Relaxed structures from a DFT study of these cases:
- Al vacancy in Al3Zr (I4/mmm)
- Zr vacancy in Al3Zr (I4/mmm)
- interstitial Al in Al3Zr (I4/mmm)
- interstitial Zr in Al3Zr (I4/mmm)
- Al on Zr's site in Al3Zr (I4/mmm)
- Zr on Al's site in Al3Zr (I4/mmm)

They can include metastable forms and reference structures, such as a clean host or a free molecule. Learned potentials proposed many of the starting structures, and made any amorphous part.

A periodic cell (Al149Zr51), relaxed in r2SCAN:
200
Lattice="10.0055 -10.0055 -8.6106 10.0055 10.0055 8.6106 -10.0055 -10.0055 8.6106" pbc="T T T"
Al 8.004 -12 -6.441
Al 8.004 -8.011 -6.441
Al 6.01 -12.019 -4.295
Al 8.004 -10.005 -4.275
Al 6.01 -7.992 -4.295
Al 9.999 -7.992 -4.295
Al 8.004 -5.994 -4.301
Al 12.011 -6.001 -4.303
Al 6.007 -10.005 -2.161
Al 10.002 -10.005 -2.161
Al 6.006 -6.001 -2.163
Al 10.003 -6.001 -2.163
Zr 4.003 -12.007 -2.043
Zr 4.003 -8.004 -2.043
Zr 8.004 -8 -2.03
Zr 4.007 -4.005 -2.044
Zr 8.004 -3.996 -2.039
Zr 12.002 -4.005 -2.044
Al 0.046 -18.011 0
Al 2.002 -16.01 0
Al 4.006 -14.007 0
Al 1.999 -12.005 0
Al 6.001 -12.007 0
Al 0.001 -10.005 0
Al 3.997 -10.005 0
Al 8.004 -10.005 0
Al 1.999 -8.006 0
Al 6.001 -8.004 0
Al 10.007 -8.004 0
Al 4.006 -6.004 0
Al 8.004 -5.998 0
Al 12.003 -6.004 0
Al 2.002 -4.001 0
Al 6.004 -3.999 0
Al 10.005 -3.999 0
Al 14.007 -4.001 0
Al 0.046 -2 0
Al 4.003 -2.002 0
Al 8.004 -1.998 0
Al 12.006 -2.002 0
Al 15.963 -2 0
Al 1.994 0 0
Al 6.005 0 0
Al 10.004 0 0
Al 14.015 0 0
Zr 18.01 0 0
Zr -0.001 -12.007 2.043
Zr 4.003 -12.007 2.043
Zr -0.001 -8.004 2.043
Zr 4.003 -8.004 2.043
Zr 8.004 -8 2.03
Zr 4.007 -4.005 2.044
Zr 8.004 -3.996 2.039
Zr 12.002 -4.005 2.044
Zr 4.006 0 2.046
Zr 8.004 0 2.046
Zr 12.003 0 2.046
Zr 0.008 -15.994 2.056
Zr 0.008 -4.017 2.056
Zr 0.05 0 2.124
Zr 15.958 0 2.124
Al -2.001 -14.007 2.165
Al 2.003 -14.004 2.166
Al -2.001 -10.005 2.162
Al 2 -10.005 2.161
Al 6.007 -10.005 2.161
Al 10.002 -10.005 2.161
Al -2.001 -6.004 2.165
Al 2.003 -6.007 2.166
Al 6.006 -6.001 2.163
Al 10.003 -6.001 2.163
Al 2.017 -2.016 2.152
Al 6.004 -2 2.165
Al 10.005 -2 2.165
Al 13.991 -2.016 2.152
Al 2.017 2.016 2.152
Al 6.004 2 2.165
Al 10.005 2 2.165
Al 13.991 2.016 2.152
Al -4.002 -14.005 4.307
Al 0 -14.005 4.307
Al 3.998 -14.01 4.303
Al -2.001 -12.006 4.304
Al 1.997 -12.007 4.303
Al 6.01 -12.019 4.295
Al -4.001 -10.005 4.304
Al -0.001 -10.005 4.304
Al 3.991 -10.005 4.304
Al 8.004 -10.005 4.275
Al -2.001 -8.005 4.304
Al 1.997 -8.004 4.303
Al 6.01 -7.992 4.295
Al 9.999 -7.992 4.295
Al -4.002 -6.006 4.307
Al 0 -6.006 4.307
Al 3.998 -6.001 4.303
Al 8.004 -5.994 4.301
Al 12.011 -6.001 4.303
Al -2.001 -4.011 4.309
Al 2.005 -4.004 4.308
Al 6.003 -4 4.304
Al 10.005 -4 4.304
Al 14.004 -4.004 4.308
Al -0.006 -2.014 4.315
Al 4.006 -2.002 4.307
Al 8.004 -2 4.306
Al 12.003 -2.002 4.307
Al 2.012 0 4.306
Al 6.004 0 4.307
Al 10.005 0 4.307
Al 13.996 0 4.306
Al 4.006 2.002 4.307
Al 8.004 2 4.306
Al 12.003 2.002 4.307
Al 6.003 4 4.304
Al 10.005 4 4.304
Al 14.004 4.004 4.308
Al -4.001 -12.005 6.446
Al -0.001 -12.005 6.446
Al 8.004 -12 6.441
Al -4.001 -8.006 6.446
Al -0.001 -8.006 6.446
Al 8.004 -8.011 6.441
Al -3.999 -4.005 6.448
Al -0.003 -4.005 6.448
Al 4 -3.999 6.444
Al 8.004 -4.002 6.445
Al 12.008 -3.999 6.444
Al 4.003 0 6.45
Al 8.004 0 6.449
Al 12.006 0 6.45
Al 4 3.999 6.444
Al 8.004 4.002 6.445
Al 12.008 3.999 6.444
Al 3.986 -12.021 6.459
Zr 5.953 -10.005 6.487
Al 3.986 -7.99 6.459
Zr -6 -10.005 6.565
Zr -2.001 -10.005 6.565
Zr 1.998 -10.005 6.565
Zr -5.998 -6.001 6.567
Zr -2.001 -6.009 6.571
Zr 1.996 -6.001 6.567
Zr 5.996 -5.988 6.554
Zr 10.013 -5.988 6.554
Zr -2.001 -2.006 6.581
Zr 2 -2.001 6.568
Zr 6.004 -2.002 6.567
Zr 10.005 -2.002 6.567
Zr 2 2.001 6.568
Zr 6.004 2.002 6.567
Zr 10.005 2.002 6.567
Zr 5.996 5.988 6.554
Zr 10.013 5.988 6.554
Al -6.003 -8.004 8.611
Al -2.001 -8.008 8.611
Al 2.001 -8.004 8.611
Al 5.958 -8.006 8.611
Al 8.004 -6.074 8.611
Al -4.001 -6.006 8.611
Al -0.001 -6.006 8.611
Al 4.002 -6.005 8.611
Al -2.001 -4.007 8.611
Al 1.997 -4.001 8.611
Al 6.008 -4.006 8.611
Al 10.001 -4.006 8.611
Al 0.002 -2.001 8.611
Al 4.004 -1.999 8.611
Al 8.004 -1.996 8.611
Al 2.006 0 8.611
Al 6.002 0 8.611
Al 4.004 1.999 8.611
Al 8.004 1.996 8.611
Al 6.008 4.006 8.611
Al 10.001 4.006 8.611
Al 8.004 6.074 8.611
Zr -2.001 -6.009 10.65
Zr -2.001 -2.006 10.641
Zr -5.998 -6.001 10.654
Zr 1.996 -6.001 10.654
Zr 5.996 -5.988 10.667
Zr 2 -2.001 10.653
Zr 6.004 -2.002 10.654
Zr 2 2.001 10.653
Zr 6.004 2.002 10.654
Zr 5.996 5.988 10.667
Al -3.999 -4.005 10.774
Al -0.003 -4.005 10.774
Al 4 -3.999 10.777
Al 4.003 0 10.772
Al 4 3.999 10.777
Al -2.001 -4.011 12.912
Al 2.005 -4.004 12.914
Al -0.006 -2.014 12.906
Al 4.006 -2.002 12.914
Al 2.012 0 12.915
Al 4.006 2.002 12.914
Al 2.017 -2.016 15.07
Zr 0.05 0 15.097
Al 2.017 2.016 15.07

A periodic cell (Al149Zr51), relaxed in r2SCAN:
200
Lattice="10.0055 -10.0055 -8.6106 10.0055 10.0055 8.6106 -10.0055 -10.0055 8.6106" pbc="T T T"
Al 8.006 -8.006 -6.445
Al 6.006 -12.007 -4.302
Al 8.007 -10.008 -4.305
Al 6.009 -8.01 -4.305
Al 10.005 -8.007 -4.309
Al 8.008 -6.003 -4.306
Al 12.003 -6.003 -4.306
Al 6.005 -10.007 -2.166
Al 6.01 -6.008 -2.158
Al 10.005 -6.001 -2.163
Zr 4.006 -16.003 -2.045
Zr 4.002 -12.007 -2.044
Zr 4.006 -8.01 -2.045
Zr 8.009 -8.006 -2.043
Zr 12.002 -8.006 -2.043
Zr 4.024 -4.012 -2.033
Zr 8.007 -4.002 -2.047
Zr 12.004 -4.002 -2.047
Zr 15.987 -4.012 -2.033
Al 2 -16.004 -0.003
Al 0 -14.008 -0.001
Al 3.998 -14.007 0.003
Al 2.001 -12.007 0.001
Al 6.006 -12.007 0.002
Al 0 -10.006 -0.001
Al 3.998 -10.006 0.003
Al 8.007 -9.998 -0.005
Al 2 -8.009 -0.003
Al 6 -7.999 0
Al 10.005 -7.992 -0.003
Al 4.008 -6.006 0
Al 8.001 -5.998 -0.001
Al 12.01 -5.998 -0.001
Al 2.009 -3.999 0.005
Al 6.009 -4.006 0.001
Al 10.005 -4 0
Al 14.002 -4.006 0.001
Al 0 -2.001 0.017
Al 4.014 -2.001 0.003
Al 8.006 -2.001 0
Al 12.005 -2.001 0
Al 15.997 -2.001 0.003
Al 2.009 -0.003 0.005
Al 10.005 -0.002 0
Al 18.002 -0.003 0.005
Zr 0 -16.008 2.044
Zr 3.996 -16.012 2.045
Zr 0 -12.007 2.047
Zr 7.97 -12.007 2.023
Zr 0 -8.005 2.044
Zr 3.996 -8.001 2.045
Zr 7.995 -7.983 2.033
Zr 12.016 -7.983 2.033
Zr 0 -4.001 2.05
Zr 4 -3.998 2.043
Zr 8.005 -4 2.047
Zr 12.006 -4 2.047
Zr 16.011 -3.998 2.043
Zr 0 -0.001 2.05
Zr 4 -0.004 2.043
Zr 8.005 -0.002 2.047
Zr 12.006 -0.002 2.047
Zr 16.011 -0.004 2.043
Zr 4.002 -12.007 2.05
Al 10.005 -9.997 2.136
Al -1.999 -14.007 2.162
Al 1.999 -14.007 2.162
Al -1.999 -10.006 2.162
Al 1.999 -10.006 2.162
Al 5.99 -9.989 2.166
Al -1.999 -6.002 2.166
Al 1.999 -6.002 2.166
Al 5.999 -5.997 2.158
Al 10.005 -5.996 2.16
Al -2 -2.001 2.17
Al 2 -2.001 2.17
Al 6.005 -2.001 2.163
Al 10.005 -2.001 2.161
Al 14.006 -2.001 2.163
Al 1.999 2 2.166
Al 5.999 1.995 2.158
Al 10.005 1.994 2.16
Al 14.012 1.995 2.158
Al -3.997 -14.01 4.307
Al 0 -14.008 4.305
Al 3.997 -14.01 4.307
Al -2.002 -12.007 4.306
Al 2.002 -12.007 4.306
Al 6.015 -12.007 4.323
Al -3.997 -10.003 4.307
Al 0 -10.005 4.305
Al 3.997 -10.003 4.307
Al 7.957 -9.958 4.305
Al -1.998 -8.005 4.305
Al 1.998 -8.005 4.305
Al 5.993 -7.994 4.305
Al 10.005 -8.016 4.287
Al -3.997 -5.998 4.305
Al 0 -6.001 4.302
Al 3.997 -5.998 4.305
Al 8.002 -5.998 4.304
Al 12.009 -5.998 4.304
Al -1.999 -4 4.305
Al 1.999 -4 4.305
Al 6.004 -3.999 4.306
Al 10.005 -4.003 4.305
Al 14.007 -3.999 4.306
Al 0 -2.001 4.305
Al 3.999 -2.001 4.309
Al 8.004 -2.001 4.305
Al 12.007 -2.001 4.305
Al 1.999 -0.002 4.305
Al 6.004 -0.003 4.306
Al 10.005 0.001 4.305
Al 14.007 -0.003 4.306
Al 3.997 1.996 4.305
Al 8.002 1.996 4.304
Al 12.009 1.996 4.304
Al 5.993 3.992 4.305
Al 10.005 4.014 4.287
Al 14.018 3.992 4.305
Al 0 -12.007 6.449
Al 0 -8.006 6.448
Al 7.987 -7.991 6.445
Al -4.001 -4 6.445
Al 0 -4.001 6.44
Al 4.001 -4 6.445
Al 8.005 -4 6.449
Al 12.006 -4 6.449
Al 0 -0.002 6.44
Al 4.001 -0.002 6.445
Al 8.005 -0.002 6.449
Al 12.006 -0.002 6.449
Al 7.987 3.989 6.445
Al 12.024 3.989 6.445
Al -3.995 -12.007 6.451
Al 3.995 -12.007 6.451
Al 7.996 -12.007 6.474
Al -3.996 -8 6.453
Al 3.996 -8 6.453
Al 3.996 3.998 6.453
Zr -5.982 -9.996 6.577
Zr -1.999 -10.006 6.564
Zr 1.999 -10.006 6.564
Zr 5.982 -9.996 6.577
Zr 10.005 -9.971 6.588
Zr -1.997 -6.002 6.567
Zr 1.997 -6.002 6.567
Zr 6 -5.998 6.565
Zr 10.005 -6.003 6.561
Zr -2 -2.001 6.561
Zr 2 -2.001 6.561
Zr 6.004 -2.001 6.566
Zr 10.005 -2.001 6.564
Zr 6 1.995 6.565
Zr 10.005 2.001 6.561
Zr 10.005 5.969 6.588
Al -3.996 -10.002 8.612
Al 3.996 -10.002 8.612
Al -5.998 -8.002 8.611
Al -2.005 -8.01 8.609
Al 2.005 -8.01 8.609
Al 5.998 -8.002 8.611
Al 10.005 -8.007 8.608
Al -4.005 -6.009 8.61
Al 0 -6.015 8.607
Al 4.005 -6.009 8.61
Al 8.005 -5.999 8.607
Al -1.998 -4.01 8.606
Al 1.998 -4.01 8.606
Al 6.008 -4.002 8.614
Al 0 -2.001 8.594
Al 3.999 -2.001 8.613
Al 8.004 -2.001 8.612
Al 1.998 0.008 8.606
Al 6.008 -0.001 8.614
Al 4.005 2.006 8.61
Al 8.005 1.997 8.607
Al 5.998 3.999 8.611
Al 10.005 4.005 8.608
Al 7.996 6.006 8.615
Zr -2.011 -6.025 10.644
Zr 2.011 -6.025 10.644
Zr 2.036 -2.001 10.633
Zr 6.009 -6.007 10.656
Al 0 -4.011 10.747
Zr 6.004 -2.001 10.661
Zr 6.009 2.005 10.656
Al -4.016 -4.019 10.776
Al 4.016 -4.019 10.776
Al 4.016 0.017 10.776
Al 4.007 4.009 10.768
Al -2.049 -4.05 12.916
Al 2.049 -4.05 12.916
Zr 0 -2.001 12.916
Al 3.991 -2.001 12.934
Al 2.049 0.048 12.916
Al 4.012 2.011 12.916
Al 2.01 -2.001 15.085
Al 2.018 2.015 15.056

A periodic cell (Al149Zr51), relaxed in r2SCAN:
200
Lattice="10.0055 -10.0055 -8.6106 10.0055 10.0055 8.6106 -10.0055 -10.0055 8.6106" pbc="T T T"
Al 8.004 -8.008 -6.453
Al 6.007 -12.007 -4.31
Al 8.004 -10.009 -4.31
Al 6.009 -8.012 -4.305
Al 10 -8.012 -4.305
Al 8.004 -6.007 -4.306
Al 11.994 -6.015 -4.308
Al 6.009 -10.011 -2.156
Al 6.007 -6.007 -2.162
Al 10.002 -6.007 -2.162
Zr 4.007 -12.007 -2.042
Zr 4.014 -8.016 -2.042
Zr 8.004 -8.009 -2.042
Zr 4.011 -4.003 -2.045
Zr 8.004 -4.004 -2.048
Zr 11.998 -4.003 -2.045
Al -0.004 -18 0.007
Al 2.002 -16 -0.002
Al 0 -14.004 -0.001
Al 4.005 -14.004 0.003
Al 2.001 -12.007 -0.001
Al 6.014 -12.007 0.014
Al 0 -10.009 -0.001
Al 4.005 -10.009 0.003
Al 8.004 -10.016 0.014
Al 2.002 -8.013 -0.002
Al 6.007 -8.007 0.003
Al 10.002 -8.007 0.003
Al -0.004 -6.013 0.007
Al 4.011 -6.004 -0.002
Al 8.004 -6.003 -0.001
Al 11.998 -6.004 -0.002
Al 2.011 -3.998 0.007
Al 6.007 -4.002 -0.001
Al 10.002 -4.002 -0.001
Al 13.998 -3.998 0.007
Al 4.015 -2.001 -0.001
Al 8.004 -2.001 -0.002
Al 11.993 -2.001 -0.001
Al 16.036 -2.001 -0.045
Al 2.011 -0.004 0.007
Al 6.007 0 -0.001
Al 10.002 0 -0.001
Al 13.998 -0.004 0.007
Zr -0.003 -16.009 2.043
Zr -0.001 -12.007 2.043
Zr -0.003 -8.004 2.043
Zr 3.992 -7.994 2.037
Zr 0 -4.002 2.041
Zr 4.002 -3.999 2.043
Zr 8.004 -4.001 2.043
Zr 12.007 -3.999 2.043
Zr 0 0 2.041
Zr 4.002 -0.003 2.043
Zr 8.004 -0.001 2.043
Zr 12.007 -0.003 2.043
Zr 16.009 0 2.041
Zr 3.999 -12.007 2.052
Zr 8.004 -8.001 2.052
Al -2.001 -2.001 2.125
Al -2.001 -14.006 2.161
Al 1.997 -14.009 2.165
Al -2.001 -10.007 2.161
Al 1.997 -10.004 2.165
Al 5.993 -9.995 2.156
Al -2.001 -6 2.158
Al 1.998 -6 2.166
Al 6.002 -5.999 2.165
Al 10.007 -5.999 2.165
Al 1.998 -2.001 2.158
Al 6.005 -2.001 2.161
Al 10.004 -2.001 2.161
Al 14.011 -2.001 2.158
Al 1.998 1.998 2.166
Al 6.002 1.997 2.165
Al 10.007 1.997 2.165
Al 14.011 1.998 2.166
Al -3.998 -14.01 4.304
Al -0.004 -14.01 4.304
Al 3.97 -14.03 4.301
Al -2.001 -12.007 4.304
Al 1.988 -12.007 4.307
Al 5.912 -12.007 4.29
Al -3.998 -10.003 4.304
Al -0.004 -10.003 4.304
Al 3.97 -9.983 4.301
Al 8.004 -9.914 4.29
Al -2.001 -8.001 4.305
Al 1.989 -7.993 4.303
Al 5.981 -7.972 4.301
Al 10.028 -7.972 4.301
Al -3.996 -5.996 4.305
Al -0.006 -5.996 4.305
Al 3.991 -5.991 4.303
Al 8.004 -5.99 4.307
Al 12.018 -5.991 4.303
Al -2.001 -3.999 4.301
Al 1.994 -3.996 4.305
Al 6.001 -3.998 4.304
Al 10.008 -3.998 4.304
Al 14.015 -3.996 4.305
Al -0.003 -2.001 4.301
Al 3.999 -2.001 4.305
Al 8.004 -2.001 4.304
Al 12.01 -2.001 4.305
Al 1.994 -0.006 4.305
Al 6.001 -0.004 4.304
Al 10.008 -0.004 4.304
Al 14.015 -0.006 4.305
Al 3.991 1.989 4.303
Al 8.004 1.988 4.307
Al 12.018 1.989 4.303
Al 5.981 3.97 4.301
Al 10.028 3.97 4.301
Al 14.02 3.991 4.303
Al -3.997 -12.007 6.449
Al -0.005 -12.007 6.449
Al -3.998 -8 6.449
Al -0.004 -8 6.449
Al 3.998 -3.998 6.449
Al 8.004 -3.997 6.449
Al 12.01 -3.998 6.449
Al 3.998 -0.004 6.449
Al 8.004 -0.005 6.449
Al 12.01 -0.004 6.449
Al 3.996 -12.007 6.456
Al 3.976 -7.978 6.46
Al 8.004 -7.998 6.456
Al -3.997 -3.997 6.455
Al -0.005 -3.997 6.455
Al -0.005 -0.005 6.455
Al 3.976 3.976 6.46
Al 8.004 3.996 6.456
Al 12.033 3.976 6.46
Zr -5.995 -10.005 6.565
Zr -2.001 -10.004 6.563
Zr 1.993 -10.005 6.565
Zr 5.925 -9.927 6.551
Zr -5.991 -5.991 6.569
Zr -2.001 -5.999 6.569
Zr 1.989 -5.991 6.569
Zr 6.003 -5.995 6.565
Zr 10.006 -5.995 6.565
Zr -2.001 -2.001 6.565
Zr 1.997 -2.001 6.569
Zr 6.001 -2.001 6.563
Zr 10.007 -2.001 6.563
Zr 1.989 1.989 6.569
Zr 6.003 1.993 6.565
Zr 10.006 1.993 6.565
Zr 5.925 5.925 6.551
Zr 10.084 5.925 6.551
Al 8.004 -10.033 8.566
Al -5.995 -8.004 8.609
Al -2.001 -8.004 8.61
Al 1.993 -8.004 8.609
Al 6.007 -7.994 8.618
Al -3.999 -6.001 8.614
Al -0.004 -6.001 8.614
Al 4.002 -5.995 8.609
Al 8.004 -5.99 8.61
Al -2.001 -3.992 8.625
Al 1.999 -3.999 8.614
Al 6.004 -3.999 8.609
Al -0.01 -2.001 8.625
Al 4.002 -2.001 8.61
Al 8.004 -2.001 8.608
Al 1.999 -0.004 8.614
Al 6.004 -0.003 8.609
Al 4.002 1.993 8.609
Al 8.004 1.988 8.61
Al 6.007 3.992 8.618
Al 8.004 6.031 8.566
Al 9.978 8.004 8.566
Zr -6.013 -6.013 10.648
Zr 2.011 -6.013 10.648
Zr 2.011 2.011 10.648
Zr -2.001 -6.006 10.662
Zr 6.006 -6.003 10.654
Zr -2.001 -2.001 10.734
Zr 2.004 -2.001 10.662
Zr 6.005 -2.001 10.654
Zr 6.006 2.001 10.654
Zr 6.003 6.003 10.652
Al -4.012 -4.012 10.767
Al 0.01 -4.012 10.767
Al 4.006 -4.004 10.775
Al 0.01 0.01 10.767
Al 4.006 0.002 10.775
Al 4.005 4.005 10.777
Al -2.001 -4.094 12.901
Al 2.033 -4.024 12.912
Al 0.092 -2.001 12.901
Al 4.015 -2.001 12.917
Al 2.033 0.022 12.912
Al 4.014 2.013 12.914
Zr -2.001 -2.001 14.867
Al 2.007 -2.001 15.067
Al 2.027 2.027 15.07
Zr 0.079 0.079 15.161

A periodic cell (Al151Zr49), relaxed in r2SCAN:
200
Lattice="10.0055 -10.0055 -8.6106 10.0055 10.0055 8.6106 -10.0055 -10.0055 8.6106" pbc="T T T"
Al 8.004 -8.005 -6.452
Al 6.001 -12.007 -4.316
Al 8.004 -10.003 -4.316
Al 6.008 -8.009 -4.305
Al 10.001 -8.009 -4.305
Al 8.004 -6.006 -4.304
Al 12.001 -6.008 -4.302
Al 6.007 -6.008 -2.159
Al 10.001 -6.008 -2.159
Zr 4.002 -12.007 -2.052
Al 6.017 -10.019 -2.145
Zr 8.004 -8.004 -2.052
Zr 4.015 -8.017 -2.032
Zr 4.009 -4.007 -2.041
Zr 8.004 -4.003 -2.044
Zr 12 -4.007 -2.041
Al 2.005 -16.002 0.003
Al 0.002 -14.006 0.001
Al 4.021 -13.991 0.011
Al 2.006 -12.007 -0.003
Al 6.075 -12.007 0.049
Al 8.004 -10.078 0.049
Al 0.002 -10.008 0.001
Al 4.021 -10.022 0.011
Al 2.005 -8.011 0.003
Al 6.02 -8.023 0.011
Al 9.989 -8.023 0.011
Al 4.009 -6.007 0.003
Al 8.004 -6.008 -0.003
Al 12 -6.007 0.003
Al 2.003 -4.002 -0.006
Al 6.005 -4.004 0.001
Al 10.003 -4.004 0.001
Al 14.006 -4.002 -0.006
Al 4.005 -2.001 -0.001
Al 8.004 -2.001 0.002
Al 12.004 -2.001 -0.001
Al 16.007 -2.001 -0.012
Al 6.005 0.002 0.001
Al 10.003 0.002 0.001
Zr -0.001 -16.01 2.043
Zr 0.005 -12.007 2.046
Zr -0.001 -8.003 2.043
Zr 4.002 -8.004 2.045
Zr 0 -4.002 2.033
Zr 4.001 -4.001 2.043
Zr 8.004 -4.008 2.046
Zr 12.008 -4.001 2.043
Zr 0 0 2.033
Zr 4.001 -0.001 2.043
Zr 8.004 0.005 2.046
Zr 12.008 -0.001 2.043
Zr 16.009 0 2.033
Zr 3.988 -12.007 2.054
Al 6.036 -10.038 2.145
Zr 8.004 -7.99 2.054
Al -2.001 -2.001 2.148
Al -2.001 -14.007 2.164
Al 2 -14.013 2.165
Al -2.001 -10.006 2.164
Al 2 -10 2.165
Al -2.001 -6.003 2.158
Al 2.002 -6.004 2.164
Al 5.998 -6.002 2.165
Al 10.01 -6.002 2.165
Al 2.001 -2.001 2.158
Al 6.004 -2.001 2.164
Al 10.005 -2.001 2.164
Al 14.008 -2.001 2.158
Al 2.002 2.002 2.164
Al 5.998 2 2.165
Al 10.01 2 2.165
Al 14.007 2.002 2.164
Al -4.001 -14.01 4.307
Al -0.001 -14.01 4.307
Al 3.996 -14.02 4.299
Al -2.001 -12.007 4.307
Al 2.001 -12.007 4.312
Al 5.962 -12.007 4.299
Al -4.001 -10.003 4.307
Al -0.001 -10.003 4.307
Al 3.996 -9.994 4.299
Al 8.004 -9.964 4.299
Al -2.001 -8.001 4.307
Al 1.995 -7.999 4.308
Al 5.991 -7.998 4.299
Al 10.017 -7.998 4.299
Al -3.998 -5.999 4.306
Al -0.004 -5.999 4.306
Al 3.997 -5.997 4.308
Al 8.004 -6.003 4.312
Al 12.012 -5.997 4.308
Al -2.001 -4.005 4.294
Al 1.997 -3.998 4.306
Al 6.001 -4.001 4.307
Al 10.008 -4.001 4.307
Al 14.012 -3.998 4.306
Al 0.002 -2.001 4.294
Al 3.999 -2.001 4.307
Al 8.004 -2.001 4.307
Al 12.009 -2.001 4.307
Al 1.997 -0.004 4.306
Al 6.001 -0.001 4.307
Al 10.008 -0.001 4.307
Al 14.012 -0.004 4.306
Al 3.997 1.995 4.308
Al 8.004 2.001 4.312
Al 12.012 1.995 4.308
Al 5.991 3.996 4.299
Al 10.017 3.996 4.299
Al 14.014 3.997 4.308
Al 3.993 -12.007 6.442
Al 8.004 -7.996 6.442
Al 8.004 3.993 6.442
Al -4.001 -12.007 6.45
Al -0.002 -12.007 6.45
Zr 6.003 -10.005 6.549
Al -3.998 -8 6.452
Al -0.004 -8 6.452
Al 3.997 -7.999 6.454
Al -3.988 -3.988 6.466
Al -0.014 -3.988 6.466
Al 3.998 -3.998 6.452
Al 8.004 -4.001 6.45
Al 12.011 -3.998 6.452
Zr -2.001 -2.001 6.522
Al -0.014 -0.014 6.466
Al 3.998 -0.004 6.452
Al 8.004 -0.002 6.45
Al 12.011 -0.004 6.452
Al 3.997 3.997 6.454
Al 12.012 3.997 6.454
Zr 6.003 6.003 6.549
Zr 10.006 6.003 6.549
Zr -5.997 -10 6.569
Zr -2.001 -10.004 6.566
Zr 1.994 -10 6.569
Zr -5.99 -5.99 6.579
Zr -2.001 -6.004 6.559
Zr 1.988 -5.99 6.579
Zr 5.998 -5.997 6.569
Zr 10.011 -5.997 6.569
Zr 2.001 -2.001 6.559
Zr 6.002 -2.001 6.566
Zr 10.007 -2.001 6.566
Zr 1.988 1.988 6.579
Zr 5.998 1.994 6.569
Zr 10.011 1.994 6.569
Al -8.002 -10.005 8.605
Al 4 -10.005 8.605
Al 8.004 -10.004 8.599
Al -5.997 -8 8.613
Al -2.001 -8 8.608
Al 1.994 -8 8.613
Al 6.003 -8.002 8.605
Al 10.005 -8.002 8.605
Al -3.986 -5.985 8.621
Al -0.016 -5.985 8.621
Al 3.998 -5.997 8.613
Al 8.004 -6 8.61
Al 1.983 -3.986 8.621
Al 6.001 -4 8.612
Al 3.997 -2.001 8.608
Al 8.004 -2.001 8.612
Al 1.983 -0.016 8.621
Al 6.001 -0.002 8.612
Al 3.998 1.994 8.613
Al 8.004 1.998 8.61
Al 6.003 4 8.605
Al 10.005 4 8.605
Al 8.004 6.002 8.599
Al 10.007 8.004 8.599
Al -2.001 -3.93 8.66
Al -0.072 -2.001 8.66
Zr 6.004 6.004 10.643
Zr -6.003 -6.003 10.655
Zr -2.001 -6.018 10.665
Zr 2.001 -6.003 10.655
Zr 6.005 -6.005 10.654
Zr 2.016 -2.001 10.665
Zr 5.998 -2.001 10.656
Zr 2.001 2.001 10.655
Zr 6.005 2.003 10.654
Al -3.969 -3.969 10.756
Al -0.033 -3.969 10.756
Al 4.003 -4.007 10.776
Al -0.033 -0.033 10.756
Al 4.003 0.005 10.776
Al 4.001 4.001 10.775
Al -2.001 -2.001 10.897
Al -2.001 -4.044 12.91
Al 2.007 -4.014 12.91
Al 0.041 -2.001 12.91
Al 4.002 -2.001 12.923
Al 2.007 0.012 12.91
Al 4.008 2.006 12.919
Al -2.001 -2.001 15.046
Al 2.01 -2.001 15.053
Al 2.006 2.006 15.065
Zr 0 0 15.159
